Relaxed structures from a DFT study of these cases:
- solid Ti(C4H12AsClN2)(NMe2)Cl3 (C4H12AsClN2 has SMILES CN(C)[As](Cl)N(C)C); molecular crystal, 4 formula units per primitive cell
- gaseous Ti(C4H12AsClN2)(NMe2)Cl3 (C4H12AsClN2 has SMILES CN(C)[As](Cl)N(C)C); 4 formula units per primitive cell

They can include metastable forms, forms that only their symmetry keeps from distorting, and reference structures, such as a clean host or a free molecule. Many lattices were held, and may come from another functional.

The crystal (TiC6AsH18N3Cl4), relaxed in rev-vdW-DF2 with the lattice free:
{"group": "P2_1/c", "cell": {"a": 9.528, "b": 15.632, "c": 13.278, "beta": 132.59}, "sites": [["As", "4e", 0.4265, 0.1126, 0.5792], ["C", "4e", 0.056, 0.1168, 0.5013], ["C", "4e", 0.1668, 0.247, 0.4803], ["C", "4e", 0.224, 0.7387, 0.9286], ["C", "4e", 0.254, 0.5559, 0.6548], ["C", "4e", 0.2704, 0.6122, 0.41], ["C", "4e", 0.4632, 0.5185, 0.2563], ["Cl", "4e", 0.2552, 0.1017, 0.8163], ["Cl", "4e", 0.2591, 0.5028, 0.9442], ["Cl", "4e", 0.2932, 0.1884, 0.2779], ["Cl", "4e", 0.3809, 0.7434, 0.2387], ["H", "4e", 0.0223, 0.6011, 0.1064], ["H", "4e", 0.0371, 0.6553, 0.9951], ["H", "4e", 0.0768, 0.2158, 0.9886], ["H", "4e", 0.0776, 0.7498, 0.3856], ["H", "4e", 0.0837, 0.2316, 0.3717], ["H", "4e", 0.0913, 0.0577, 0.5583], ["H", "4e", 0.1194, 0.5993, 0.356], ["H", "4e", 0.1877, 0.5379, 0.5505], ["H", "4e", 0.1906, 0.6161, 0.6503], ["H", "4e", 0.2146, 0.7239, 0.8427], ["H", "4e", 0.2253, 0.5046, 0.6961], ["H", "4e", 0.2776, 0.6255, 0.3317], ["H", "4e", 0.2847, 0.683, 0.9967], ["H", "4e", 0.2904, 0.214, 0.0188], ["H", "4e", 0.3086, 0.5173, 0.192], ["H", "4e", 0.355, 0.5546, 0.4661], ["H", "4e", 0.4696, 0.035, 0.1385], ["H", "4e", 0.4994, 0.0684, 0.2807], ["N", "4e", 0.2283, 0.1677, 0.563], ["N", "4e", 0.3419, 0.6855, 0.5005], ["N", "4e", 0.4633, 0.5662, 0.7406], ["Ti", "4e", 0.4464, 0.1857, 0.8096]]}

A free molecule (1 As, 6 C, 4 Cl, 18 H, 3 N and 1 Ti atoms), relaxed in rev-vdW-DF2:
33
pbc="F F F"
H -0.733 -3.444 1.848
H -0.682 -3.531 0.064
H -2.252 -3.627 0.911
H -3.252 -1.637 1.856
H -2.343 -0.102 1.855
H -1.821 -1.461 2.909
H 1.776 0.841 2.714
H 1.599 -0.795 1.982
H 0.22 -0.03 2.821
H -0.913 1.83 1.874
H -0.359 2.594 0.371
H 0.658 2.693 1.837
H 1.103 2.618 -2.846
H -0.167 2.55 -1.589
H -0.413 1.693 -3.124
H 0.922 -0.193 -3.735
H 2.413 0.746 -3.4
H 2.135 -0.853 -2.614
Cl 2.485 3.124 -0.316
Cl -1.067 -1.888 -2.393
Cl 1.557 -1.867 -0.299
Cl -2.186 0.854 -0.715
N -1.401 -1.7 0.848
C -1.254 -3.149 0.916
C -2.24 -1.192 1.919
C 1.093 0.157 2.178
C -0.028 2.052 1.259
C 0.339 1.979 -2.372
C 1.656 0.071 -2.96
N 0.621 0.768 0.908
N 0.935 0.734 -1.844
As 2.15 0.886 -0.334
Ti -0.553 -0.72 -0.53
